Relaxed structures from a DFT study of Sc on Ru's site at the coherent twin boundary on (10-12) in Ru (P63/mmc)

They can include metastable forms and reference structures, such as a clean host or a free molecule. Learned potentials proposed many of the starting structures, and made any amorphous part.

A guest at one site (Ru263Sc), relaxed in r2SCAN:
264
Lattice="8.1128 -6.3332 0 8.1128 6.3332 0 0 0 34.8499" pbc="T T T"
Ru 2.704 -0.4 0.454
Ru 5.409 -0.398 0.457
Ru 8.114 -0.397 0.457
Ru 10.816 -0.397 0.457
Ru 13.521 -0.398 0.457
Ru 8.113 5.934 0.454
Ru 5.409 -4.147 0.974
Ru 8.114 -4.148 0.973
Ru 10.816 -4.148 0.973
Ru 5.409 2.186 0.974
Ru 8.112 2.184 0.975
Ru 10.818 2.184 0.975
Ru 4.054 -2.141 2.013
Ru 6.76 -2.14 2.01
Ru 9.465 -2.133 2.022
Ru 12.17 -2.14 2.01
Ru 6.763 4.192 2.013
Ru 9.465 4.192 2.01
Ru 1.352 0.461 2.559
Ru 4.055 0.451 2.552
Ru 6.762 0.457 2.552
Ru 9.465 0.456 2.563
Ru 12.168 0.457 2.552
Ru 14.875 0.451 2.552
Ru 5.408 -3.862 3.603
Ru 8.115 -3.859 3.612
Ru 10.815 -3.859 3.612
Ru 5.409 2.472 3.603
Ru 8.112 2.471 3.609
Ru 10.818 2.471 3.609
Ru 2.705 -1.269 4.1
Ru 5.407 -1.27 4.102
Ru 8.115 -1.275 4.1
Ru 10.815 -1.275 4.1
Ru 13.522 -1.27 4.102
Ru 8.112 5.064 4.1
Ru 1.352 0.72 5.182
Ru 4.054 0.72 5.186
Ru 6.764 0.719 5.186
Ru 9.465 0.701 5.225
Ru 12.166 0.719 5.186
Ru 14.876 0.72 5.186
Ru 4.058 -3.036 5.708
Ru 6.761 -3.043 5.701
Ru 9.465 -3.022 5.738
Ru 12.169 -3.043 5.701
Ru 6.759 3.298 5.708
Ru 9.465 3.294 5.715
Ru 2.703 -1.036 6.685
Ru 5.399 -1.046 6.675
Ru 8.081 -1.046 6.674
Ru 10.849 -1.046 6.674
Ru 13.531 -1.046 6.675
Ru 8.114 5.297 6.685
Ru 8.115 -4.659 7.318
Ru 2.703 1.674 7.318
Ru 5.403 1.711 7.331
Ru 8.083 1.735 7.313
Ru 10.847 1.735 7.313
Ru 13.527 1.711 7.331
Ru 9.465 -2.829 8.64
Ru 4.071 -2.727 8.64
Ru 6.789 -2.729 8.64
Ru 12.141 -2.729 8.64
Ru 1.352 -0.171 8.64
Ru 4.065 -0.153 8.64
Ru 14.865 -0.153 8.64
Ru 6.67 -0.147 8.64
Sc 9.465 -0.127 8.64
Ru 12.26 -0.147 8.64
Ru 6.746 3.606 8.64
Ru 9.465 3.571 8.64
Ru 5.403 1.711 9.948
Ru 13.527 1.711 9.948
Ru 8.115 -4.659 9.961
Ru 2.703 1.674 9.961
Ru 8.083 1.735 9.967
Ru 10.847 1.735 9.967
Ru 2.703 -1.036 10.594
Ru 5.399 -1.046 10.604
Ru 8.081 -1.046 10.605
Ru 10.849 -1.046 10.605
Ru 13.531 -1.046 10.604
Ru 8.114 5.297 10.594
Ru 9.465 -3.022 11.541
Ru 4.058 -3.036 11.571
Ru 6.761 -3.043 11.578
Ru 12.169 -3.043 11.578
Ru 6.759 3.298 11.571
Ru 9.465 3.294 11.564
Ru 1.352 0.72 12.097
Ru 4.054 0.72 12.093
Ru 6.764 0.719 12.094
Ru 9.465 0.701 12.054
Ru 12.166 0.719 12.094
Ru 14.876 0.72 12.093
Ru 2.705 -1.269 13.179
Ru 5.407 -1.27 13.177
Ru 8.115 -1.275 13.179
Ru 10.815 -1.275 13.179
Ru 13.522 -1.27 13.177
Ru 8.112 5.064 13.179
Ru 5.408 -3.862 13.677
Ru 8.115 -3.859 13.668
Ru 10.815 -3.859 13.668
Ru 5.409 2.472 13.677
Ru 8.112 2.471 13.671
Ru 10.818 2.471 13.671
Ru 1.352 0.461 14.72
Ru 4.055 0.451 14.727
Ru 6.762 0.457 14.727
Ru 9.465 0.456 14.716
Ru 12.168 0.457 14.727
Ru 14.875 0.451 14.727
Ru 4.054 -2.141 15.266
Ru 6.76 -2.14 15.269
Ru 9.465 -2.133 15.257
Ru 12.17 -2.14 15.269
Ru 6.763 4.192 15.266
Ru 9.465 4.192 15.269
Ru 5.409 -4.147 16.306
Ru 8.114 -4.148 16.306
Ru 10.816 -4.148 16.306
Ru 5.409 2.186 16.306
Ru 8.112 2.184 16.304
Ru 10.818 2.184 16.304
Ru 2.704 -0.4 16.825
Ru 5.409 -0.398 16.823
Ru 8.114 -0.397 16.822
Ru 10.816 -0.397 16.822
Ru 13.521 -0.398 16.823
Ru 8.113 5.934 16.825
Ru 4.056 -2.419 17.89
Ru 6.761 -2.416 17.889
Ru 9.465 -2.419 17.886
Ru 12.169 -2.416 17.889
Ru 6.761 3.914 17.89
Ru 9.465 3.918 17.888
Ru 6.761 -5.002 18.408
Ru 9.465 -5.003 18.408
Ru 4.056 1.331 18.408
Ru 6.761 1.332 18.407
Ru 9.465 1.332 18.409
Ru 12.169 1.332 18.407
Ru 2.704 -0.678 19.447
Ru 5.409 -0.676 19.445
Ru 8.112 -0.677 19.445
Ru 10.818 -0.677 19.445
Ru 13.521 -0.676 19.445
Ru 8.113 5.656 19.447
Ru 5.409 -3.27 19.986
Ru 8.113 -3.27 19.986
Ru 10.817 -3.27 19.986
Ru 5.408 3.063 19.986
Ru 8.113 3.063 19.985
Ru 10.817 3.063 19.985
Ru 1.352 1.044 21.044
Ru 4.057 1.045 21.043
Ru 6.761 1.044 21.043
Ru 9.465 1.044 21.044
Ru 12.169 1.044 21.043
Ru 14.873 1.045 21.043
Ru 4.056 -1.545 21.538
Ru 6.761 -1.544 21.537
Ru 9.465 -1.545 21.536
Ru 12.169 -1.544 21.537
Ru 6.761 4.789 21.538
Ru 9.465 4.789 21.536
Ru 5.409 -3.534 22.616
Ru 8.113 -3.534 22.615
Ru 10.817 -3.534 22.615
Ru 5.408 2.799 22.616
Ru 8.113 2.799 22.615
Ru 10.817 2.799 22.615
Ru 8.112 -6.116 23.147
Ru 2.705 0.217 23.147
Ru 5.408 0.218 23.147
Ru 8.113 0.218 23.147
Ru 10.817 0.218 23.147
Ru 13.522 0.218 23.147
Ru 4.057 -1.78 24.115
Ru 6.761 -1.78 24.115
Ru 9.465 -1.779 24.114
Ru 12.169 -1.78 24.115
Ru 6.761 4.554 24.115
Ru 9.465 4.553 24.115
Ru 6.761 -4.509 24.755
Ru 9.465 -4.509 24.755
Ru 4.056 1.825 24.755
Ru 6.761 1.823 24.756
Ru 9.465 1.825 24.755
Ru 12.169 1.823 24.756
Ru 5.408 -2.657 26.065
Ru 8.113 -2.657 26.065
Ru 10.817 -2.657 26.065
Ru 2.704 -0.068 26.065
Ru 5.408 -0.068 26.065
Ru 8.113 -0.067 26.065
Ru 10.817 -0.067 26.065
Ru 13.522 -0.068 26.065
Ru 5.409 3.676 26.065
Ru 8.112 3.676 26.065
Ru 10.818 3.676 26.065
Ru 8.113 6.265 26.065
Ru 6.761 -4.509 27.374
Ru 9.465 -4.509 27.374
Ru 4.056 1.825 27.374
Ru 6.761 1.823 27.373
Ru 9.465 1.825 27.374
Ru 12.169 1.823 27.373
Ru 4.057 -1.78 28.014
Ru 6.761 -1.78 28.014
Ru 9.465 -1.779 28.015
Ru 12.169 -1.78 28.014
Ru 6.761 4.554 28.014
Ru 9.465 4.553 28.014
Ru 8.112 -6.116 28.982
Ru 2.705 0.217 28.982
Ru 5.408 0.218 28.983
Ru 8.113 0.218 28.982
Ru 10.817 0.218 28.982
Ru 13.522 0.218 28.983
Ru 5.409 -3.534 29.513
Ru 8.113 -3.534 29.514
Ru 10.817 -3.534 29.514
Ru 5.408 2.799 29.513
Ru 8.113 2.799 29.514
Ru 10.817 2.799 29.514
Ru 4.056 -1.545 30.591
Ru 6.761 -1.544 30.592
Ru 9.465 -1.545 30.593
Ru 12.169 -1.544 30.592
Ru 6.761 4.789 30.591
Ru 9.465 4.789 30.593
Ru 1.352 1.044 31.085
Ru 4.057 1.045 31.087
Ru 6.761 1.044 31.086
Ru 9.465 1.044 31.086
Ru 12.169 1.044 31.086
Ru 14.873 1.045 31.087
Ru 5.409 -3.27 32.143
Ru 8.113 -3.27 32.143
Ru 10.817 -3.27 32.143
Ru 5.408 3.063 32.143
Ru 8.113 3.063 32.144
Ru 10.817 3.063 32.144
Ru 2.704 -0.678 32.683
Ru 5.409 -0.676 32.684
Ru 8.112 -0.677 32.684
Ru 10.818 -0.677 32.684
Ru 13.521 -0.676 32.684
Ru 8.113 5.656 32.683
Ru 6.761 -5.002 33.721
Ru 9.465 -5.003 33.721
Ru 4.056 1.331 33.721
Ru 6.761 1.332 33.722
Ru 9.465 1.332 33.72
Ru 12.169 1.332 33.722
Ru 4.056 -2.419 34.239
Ru 6.761 -2.416 34.24
Ru 9.465 -2.419 34.243
Ru 12.169 -2.416 34.24
Ru 6.761 3.914 34.239
Ru 9.465 3.918 34.241

A guest at one site (Ru263Sc), relaxed in r2SCAN:
264
Lattice="8.1128 -6.3332 0 8.1128 6.3332 0 0 0 34.8499" pbc="T T T"
Ru 2.705 -0.401 0.449
Ru 8.112 5.932 0.449
Ru 5.408 -0.396 0.453
Ru 8.112 -0.396 0.454
Ru 10.818 -0.396 0.454
Ru 13.522 -0.396 0.453
Ru 5.409 -4.145 0.973
Ru 8.112 -4.148 0.967
Ru 10.818 -4.148 0.967
Ru 5.408 2.188 0.973
Ru 8.113 2.185 0.969
Ru 10.817 2.185 0.969
Ru 4.056 -2.139 2.007
Ru 6.76 -2.136 2.006
Ru 9.465 -2.142 2.008
Ru 12.17 -2.136 2.006
Ru 6.761 4.194 2.007
Ru 9.465 4.2 2.013
Ru 6.759 0.457 2.549
Ru 12.171 0.457 2.549
Ru 1.352 0.457 2.55
Ru 4.058 0.457 2.554
Ru 9.465 0.456 2.552
Ru 14.872 0.457 2.554
Ru 5.407 -3.86 3.609
Ru 8.107 -3.862 3.593
Ru 10.823 -3.862 3.593
Ru 5.41 2.473 3.609
Ru 8.111 2.474 3.604
Ru 10.818 2.474 3.604
Ru 2.706 -1.27 4.1
Ru 5.413 -1.272 4.102
Ru 8.111 -1.269 4.097
Ru 10.818 -1.269 4.097
Ru 13.517 -1.272 4.102
Ru 8.111 5.063 4.1
Ru 1.352 0.734 5.183
Ru 4.064 0.719 5.167
Ru 6.762 0.723 5.178
Ru 9.465 0.723 5.18
Ru 12.168 0.723 5.178
Ru 14.866 0.719 5.167
Ru 4.059 -3.033 5.714
Ru 6.772 -3.032 5.722
Ru 9.465 -3.033 5.675
Ru 12.158 -3.032 5.722
Ru 6.758 3.3 5.714
Ru 9.465 3.309 5.712
Ru 2.702 -1.043 6.686
Ru 5.419 -1.041 6.686
Ru 8.105 -1.01 6.673
Ru 10.825 -1.01 6.673
Ru 13.511 -1.041 6.686
Ru 8.115 5.29 6.686
Ru 8.08 -4.726 7.25
Ru 2.737 1.608 7.25
Ru 5.403 1.692 7.326
Ru 8.118 1.715 7.324
Ru 10.812 1.715 7.324
Ru 13.527 1.692 7.326
Ru 4.057 -2.756 8.64
Sc 9.465 -2.754 8.64
Ru 6.732 -2.726 8.64
Ru 12.198 -2.726 8.64
Ru 4.06 -0.176 8.64
Ru 14.87 -0.176 8.64
Ru 1.352 -0.149 8.64
Ru 6.773 -0.144 8.64
Ru 9.465 -0.13 8.64
Ru 12.156 -0.144 8.64
Ru 6.76 3.577 8.64
Ru 9.465 3.593 8.64
Ru 8.08 -4.726 10.03
Ru 2.737 1.608 10.03
Ru 5.403 1.692 9.953
Ru 8.118 1.715 9.955
Ru 10.812 1.715 9.955
Ru 13.527 1.692 9.953
Ru 2.702 -1.043 10.593
Ru 5.419 -1.041 10.593
Ru 8.105 -1.01 10.606
Ru 10.825 -1.01 10.606
Ru 13.511 -1.041 10.593
Ru 8.115 5.29 10.593
Ru 4.059 -3.033 11.565
Ru 6.772 -3.032 11.557
Ru 9.465 -3.033 11.604
Ru 12.158 -3.032 11.557
Ru 6.758 3.3 11.565
Ru 9.465 3.309 11.568
Ru 1.352 0.734 12.097
Ru 4.064 0.719 12.112
Ru 6.762 0.723 12.101
Ru 9.465 0.723 12.1
Ru 12.168 0.723 12.101
Ru 14.866 0.719 12.112
Ru 2.706 -1.27 13.179
Ru 5.413 -1.272 13.177
Ru 8.111 -1.269 13.183
Ru 10.818 -1.269 13.183
Ru 13.517 -1.272 13.177
Ru 8.111 5.063 13.179
Ru 5.407 -3.86 13.67
Ru 8.107 -3.862 13.686
Ru 10.823 -3.862 13.686
Ru 5.41 2.473 13.67
Ru 8.111 2.474 13.676
Ru 10.818 2.474 13.676
Ru 1.352 0.457 14.729
Ru 4.058 0.457 14.725
Ru 6.759 0.457 14.731
Ru 9.465 0.456 14.728
Ru 12.171 0.457 14.731
Ru 14.872 0.457 14.725
Ru 4.056 -2.139 15.272
Ru 6.76 -2.136 15.273
Ru 9.465 -2.142 15.271
Ru 12.17 -2.136 15.273
Ru 6.761 4.194 15.272
Ru 9.465 4.2 15.266
Ru 5.409 -4.145 16.307
Ru 8.112 -4.148 16.312
Ru 10.818 -4.148 16.312
Ru 5.408 2.188 16.307
Ru 8.113 2.185 16.31
Ru 10.817 2.185 16.31
Ru 2.705 -0.401 16.83
Ru 5.408 -0.396 16.826
Ru 8.112 -0.396 16.825
Ru 10.818 -0.396 16.825
Ru 13.522 -0.396 16.826
Ru 8.112 5.932 16.83
Ru 4.057 -2.416 17.891
Ru 6.761 -2.417 17.894
Ru 9.465 -2.417 17.892
Ru 12.169 -2.417 17.894
Ru 6.76 3.917 17.891
Ru 9.465 3.916 17.893
Ru 6.76 -5.001 18.412
Ru 9.465 -5.003 18.413
Ru 4.057 1.333 18.412
Ru 6.761 1.332 18.411
Ru 9.465 1.335 18.408
Ru 12.169 1.332 18.411
Ru 2.705 -0.677 19.45
Ru 5.408 -0.676 19.449
Ru 8.113 -0.676 19.449
Ru 10.817 -0.676 19.449
Ru 13.522 -0.676 19.449
Ru 8.112 5.657 19.45
Ru 5.409 -3.27 19.989
Ru 8.113 -3.27 19.989
Ru 10.817 -3.27 19.989
Ru 5.408 3.063 19.989
Ru 8.112 3.063 19.988
Ru 10.817 3.063 19.988
Ru 1.352 1.046 21.045
Ru 4.057 1.044 21.046
Ru 6.761 1.046 21.044
Ru 9.465 1.045 21.045
Ru 12.169 1.046 21.044
Ru 14.873 1.044 21.046
Ru 4.057 -1.544 21.539
Ru 6.761 -1.544 21.54
Ru 9.465 -1.544 21.539
Ru 12.169 -1.544 21.54
Ru 6.76 4.789 21.539
Ru 9.465 4.789 21.539
Ru 5.408 -3.534 22.618
Ru 8.113 -3.534 22.617
Ru 10.817 -3.534 22.617
Ru 5.409 2.799 22.618
Ru 8.112 2.799 22.617
Ru 10.817 2.799 22.617
Ru 8.113 -6.115 23.149
Ru 2.704 0.218 23.149
Ru 5.408 0.218 23.149
Ru 8.113 0.218 23.149
Ru 10.817 0.218 23.149
Ru 13.521 0.218 23.149
Ru 4.056 -1.779 24.116
Ru 6.761 -1.778 24.116
Ru 9.465 -1.779 24.117
Ru 12.169 -1.778 24.116
Ru 6.761 4.554 24.116
Ru 9.465 4.554 24.116
Ru 6.761 -4.509 24.756
Ru 9.465 -4.508 24.755
Ru 4.056 1.824 24.756
Ru 6.761 1.825 24.755
Ru 9.465 1.824 24.756
Ru 12.169 1.825 24.755
Ru 5.409 -2.657 26.065
Ru 8.112 -2.657 26.065
Ru 10.818 -2.657 26.065
Ru 2.704 -0.068 26.065
Ru 5.409 -0.068 26.065
Ru 8.113 -0.068 26.065
Ru 10.817 -0.068 26.065
Ru 13.521 -0.068 26.065
Ru 5.408 3.676 26.065
Ru 8.113 3.676 26.065
Ru 10.817 3.676 26.065
Ru 8.113 6.265 26.065
Ru 6.761 -4.509 27.373
Ru 9.465 -4.508 27.374
Ru 4.056 1.824 27.373
Ru 6.761 1.825 27.374
Ru 9.465 1.824 27.373
Ru 12.169 1.825 27.374
Ru 4.056 -1.779 28.013
Ru 6.761 -1.778 28.013
Ru 9.465 -1.779 28.012
Ru 12.169 -1.778 28.013
Ru 6.761 4.554 28.013
Ru 9.465 4.554 28.013
Ru 8.113 -6.115 28.98
Ru 2.704 0.218 28.98
Ru 5.408 0.218 28.98
Ru 8.113 0.218 28.981
Ru 10.817 0.218 28.981
Ru 13.521 0.218 28.98
Ru 5.408 -3.534 29.512
Ru 8.113 -3.534 29.512
Ru 10.817 -3.534 29.512
Ru 5.409 2.799 29.512
Ru 8.112 2.799 29.512
Ru 10.817 2.799 29.512
Ru 4.057 -1.544 30.59
Ru 6.761 -1.544 30.589
Ru 9.465 -1.544 30.59
Ru 12.169 -1.544 30.589
Ru 6.76 4.789 30.59
Ru 9.465 4.789 30.59
Ru 1.352 1.046 31.084
Ru 4.057 1.044 31.083
Ru 6.761 1.046 31.085
Ru 9.465 1.045 31.084
Ru 12.169 1.046 31.085
Ru 14.873 1.044 31.083
Ru 5.409 -3.27 32.14
Ru 8.113 -3.27 32.14
Ru 10.817 -3.27 32.14
Ru 5.408 3.063 32.14
Ru 8.112 3.063 32.141
Ru 10.817 3.063 32.141
Ru 2.705 -0.677 32.68
Ru 5.408 -0.676 32.68
Ru 8.113 -0.676 32.68
Ru 10.817 -0.676 32.68
Ru 13.522 -0.676 32.68
Ru 8.112 5.657 32.68
Ru 6.76 -5.001 33.717
Ru 9.465 -5.003 33.716
Ru 4.057 1.333 33.717
Ru 6.761 1.332 33.718
Ru 9.465 1.335 33.721
Ru 12.169 1.332 33.718
Ru 4.057 -2.416 34.238
Ru 6.761 -2.417 34.235
Ru 9.465 -2.417 34.237
Ru 12.169 -2.417 34.235
Ru 6.76 3.917 34.238
Ru 9.465 3.916 34.236

A guest at one site (Ru263Sc), relaxed in r2SCAN:
264
Lattice="8.1128 -6.3332 0 8.1128 6.3332 0 0 0 34.8499" pbc="T T T"
Ru 2.706 -0.41 0.447
Ru 13.519 -0.41 0.447
Ru 5.409 -0.41 0.453
Ru 8.113 -0.408 0.453
Ru 10.817 -0.41 0.453
Ru 8.113 5.926 0.453
Ru 5.41 -4.156 0.961
Ru 8.113 -4.158 0.969
Ru 10.816 -4.156 0.961
Ru 5.41 2.171 0.969
Ru 8.113 2.179 0.977
Ru 10.816 2.171 0.969
Ru 4.056 -2.153 1.999
Ru 6.761 -2.15 2.009
Ru 9.465 -2.15 2.009
Ru 12.169 -2.153 1.999
Ru 6.762 4.183 2.007
Ru 9.464 4.183 2.007
Ru 1.35 0.44 2.538
Ru 6.758 0.444 2.548
Ru 9.468 0.444 2.548
Ru 14.876 0.44 2.538
Ru 4.063 0.44 2.553
Ru 12.162 0.44 2.553
Ru 5.397 -3.88 3.584
Ru 8.113 -3.878 3.602
Ru 10.828 -3.88 3.584
Ru 5.413 2.463 3.613
Ru 8.113 2.458 3.605
Ru 10.813 2.463 3.613
Ru 2.708 -1.29 4.09
Ru 5.405 -1.283 4.107
Ru 8.113 -1.284 4.112
Ru 10.82 -1.283 4.107
Ru 13.518 -1.29 4.09
Ru 8.113 5.054 4.118
Ru 1.368 0.682 5.152
Ru 4.059 0.705 5.182
Ru 6.765 0.702 5.192
Ru 9.46 0.702 5.192
Ru 12.167 0.705 5.182
Ru 14.857 0.682 5.152
Ru 6.721 -3.024 5.646
Ru 9.505 -3.024 5.646
Ru 4.058 -3.039 5.708
Ru 12.167 -3.039 5.708
Ru 6.764 3.284 5.702
Ru 9.461 3.284 5.702
Ru 8.113 -1.093 6.699
Ru 2.701 -1.035 6.675
Ru 5.415 -1.045 6.704
Ru 10.81 -1.045 6.704
Ru 13.525 -1.035 6.675
Ru 8.113 5.263 6.693
Sc 8.113 -4.529 7.329
Ru 2.767 1.698 7.334
Ru 5.402 1.697 7.332
Ru 8.113 1.713 7.342
Ru 10.824 1.697 7.332
Ru 13.459 1.698 7.334
Ru 4.041 -2.758 8.644
Ru 12.185 -2.758 8.644
Ru 1.385 -0.154 8.637
Ru 4.037 -0.166 8.644
Ru 12.188 -0.166 8.644
Ru 14.841 -0.154 8.637
Ru 6.786 -0.128 8.636
Ru 9.44 -0.128 8.636
Ru 6.766 3.578 8.656
Ru 9.459 3.578 8.656
Ru 6.715 -2.668 8.791
Ru 9.511 -2.668 8.791
Ru 8.113 -4.688 10.04
Ru 2.701 1.697 9.953
Ru 5.407 1.692 9.965
Ru 8.113 1.707 9.961
Ru 10.819 1.692 9.965
Ru 13.524 1.697 9.953
Ru 2.702 -1.022 10.608
Ru 5.421 -1.008 10.596
Ru 8.113 -1.03 10.596
Ru 10.805 -1.008 10.596
Ru 13.523 -1.022 10.608
Ru 8.113 5.333 10.579
Ru 4.059 -3.019 11.566
Ru 6.755 -3.017 11.568
Ru 9.471 -3.017 11.568
Ru 12.167 -3.019 11.566
Ru 6.763 3.319 11.559
Ru 9.462 3.319 11.559
Ru 1.361 0.724 12.119
Ru 4.055 0.735 12.098
Ru 6.758 0.739 12.107
Ru 9.468 0.739 12.107
Ru 12.171 0.735 12.098
Ru 14.865 0.724 12.119
Ru 2.706 -1.257 13.175
Ru 5.408 -1.256 13.176
Ru 8.113 -1.259 13.172
Ru 10.818 -1.256 13.176
Ru 13.519 -1.257 13.175
Ru 8.113 5.068 13.178
Ru 8.113 -3.851 13.677
Ru 5.407 -3.844 13.676
Ru 10.819 -3.844 13.676
Ru 5.41 2.483 13.67
Ru 8.113 2.492 13.666
Ru 10.815 2.483 13.67
Ru 1.353 0.465 14.735
Ru 4.057 0.463 14.73
Ru 6.762 0.465 14.73
Ru 9.464 0.465 14.73
Ru 12.169 0.463 14.73
Ru 14.872 0.465 14.735
Ru 4.057 -2.128 15.269
Ru 6.76 -2.13 15.268
Ru 9.465 -2.13 15.268
Ru 12.169 -2.128 15.269
Ru 6.761 4.203 15.271
Ru 9.465 4.203 15.271
Ru 5.409 -4.137 16.308
Ru 8.113 -4.138 16.307
Ru 10.817 -4.137 16.308
Ru 5.409 2.198 16.303
Ru 8.113 2.193 16.309
Ru 10.817 2.198 16.303
Ru 2.705 -0.388 16.825
Ru 5.409 -0.389 16.825
Ru 8.113 -0.386 16.823
Ru 10.817 -0.389 16.825
Ru 13.521 -0.388 16.825
Ru 8.113 5.942 16.828
Ru 4.056 -2.411 17.892
Ru 6.761 -2.409 17.89
Ru 9.465 -2.409 17.89
Ru 12.17 -2.411 17.892
Ru 6.76 3.924 17.89
Ru 9.466 3.924 17.89
Ru 6.761 -4.995 18.41
Ru 9.465 -4.995 18.41
Ru 4.057 1.338 18.41
Ru 6.76 1.337 18.41
Ru 9.465 1.337 18.41
Ru 12.168 1.338 18.41
Ru 2.704 -0.671 19.448
Ru 5.409 -0.67 19.445
Ru 8.113 -0.671 19.447
Ru 10.817 -0.67 19.445
Ru 13.522 -0.671 19.448
Ru 8.113 5.663 19.447
Ru 5.409 -3.265 19.987
Ru 8.113 -3.264 19.986
Ru 10.817 -3.265 19.987
Ru 5.408 3.07 19.986
Ru 8.113 3.069 19.987
Ru 10.817 3.07 19.986
Ru 1.352 1.049 21.043
Ru 4.057 1.05 21.044
Ru 6.76 1.05 21.043
Ru 9.465 1.05 21.043
Ru 12.169 1.05 21.044
Ru 14.873 1.049 21.043
Ru 4.057 -1.54 21.538
Ru 6.761 -1.54 21.537
Ru 9.465 -1.54 21.537
Ru 12.169 -1.54 21.538
Ru 6.761 4.793 21.538
Ru 9.465 4.793 21.538
Ru 5.409 -3.53 22.615
Ru 8.113 -3.531 22.616
Ru 10.817 -3.53 22.615
Ru 5.409 2.802 22.615
Ru 8.113 2.803 22.615
Ru 10.817 2.802 22.615
Ru 8.113 -6.112 23.145
Ru 2.704 0.22 23.146
Ru 5.409 0.221 23.144
Ru 8.113 0.22 23.146
Ru 10.817 0.221 23.144
Ru 13.522 0.22 23.146
Ru 4.056 -1.777 24.115
Ru 6.761 -1.777 24.114
Ru 9.465 -1.777 24.114
Ru 12.169 -1.777 24.115
Ru 6.761 4.556 24.115
Ru 9.465 4.556 24.115
Ru 6.761 -4.51 24.755
Ru 9.465 -4.51 24.755
Ru 4.056 1.823 24.755
Ru 6.761 1.823 24.754
Ru 9.465 1.823 24.754
Ru 12.169 1.823 24.755
Ru 5.409 -2.659 26.061
Ru 8.113 -2.659 26.062
Ru 10.817 -2.659 26.061
Ru 2.704 -0.07 26.061
Ru 5.409 -0.07 26.065
Ru 8.113 -0.07 26.061
Ru 10.817 -0.07 26.065
Ru 13.521 -0.07 26.061
Ru 5.409 3.674 26.061
Ru 8.113 3.674 26.062
Ru 10.817 3.674 26.061
Ru 8.113 6.263 26.065
Ru 6.76 -4.511 27.371
Ru 9.465 -4.511 27.371
Ru 4.056 1.821 27.371
Ru 6.761 1.821 27.371
Ru 9.465 1.821 27.371
Ru 12.169 1.821 27.371
Ru 4.056 -1.785 28.011
Ru 6.761 -1.786 28.011
Ru 9.465 -1.786 28.011
Ru 12.169 -1.785 28.011
Ru 6.76 4.548 28.011
Ru 9.465 4.548 28.011
Ru 8.113 -6.122 28.977
Ru 2.704 0.212 28.978
Ru 5.409 0.211 28.976
Ru 8.113 0.212 28.979
Ru 10.817 0.211 28.976
Ru 13.521 0.212 28.978
Ru 5.409 -3.541 29.51
Ru 8.113 -3.541 29.51
Ru 10.817 -3.541 29.51
Ru 5.409 2.792 29.51
Ru 8.113 2.792 29.509
Ru 10.817 2.792 29.51
Ru 4.057 -1.552 30.588
Ru 6.761 -1.552 30.588
Ru 9.464 -1.552 30.588
Ru 12.169 -1.552 30.588
Ru 6.761 4.781 30.587
Ru 9.465 4.781 30.587
Ru 1.353 1.036 31.082
Ru 4.057 1.037 31.082
Ru 6.76 1.036 31.082
Ru 9.465 1.036 31.082
Ru 12.169 1.037 31.082
Ru 14.873 1.036 31.082
Ru 5.408 -3.278 32.14
Ru 8.113 -3.278 32.138
Ru 10.817 -3.278 32.14
Ru 5.409 3.055 32.138
Ru 8.113 3.054 32.14
Ru 10.817 3.055 32.138
Ru 2.703 -0.685 32.677
Ru 5.41 -0.687 32.678
Ru 8.113 -0.682 32.681
Ru 10.816 -0.687 32.678
Ru 13.523 -0.685 32.677
Ru 8.113 5.647 32.679
Ru 6.762 -5.012 33.714
Ru 9.464 -5.012 33.714
Ru 4.057 1.321 33.715
Ru 6.762 1.321 33.716
Ru 9.464 1.321 33.716
Ru 12.168 1.321 33.715
Ru 4.056 -2.429 34.233
Ru 6.76 -2.428 34.236
Ru 9.465 -2.428 34.236
Ru 12.17 -2.429 34.233
Ru 6.761 3.903 34.233
Ru 9.465 3.903 34.233
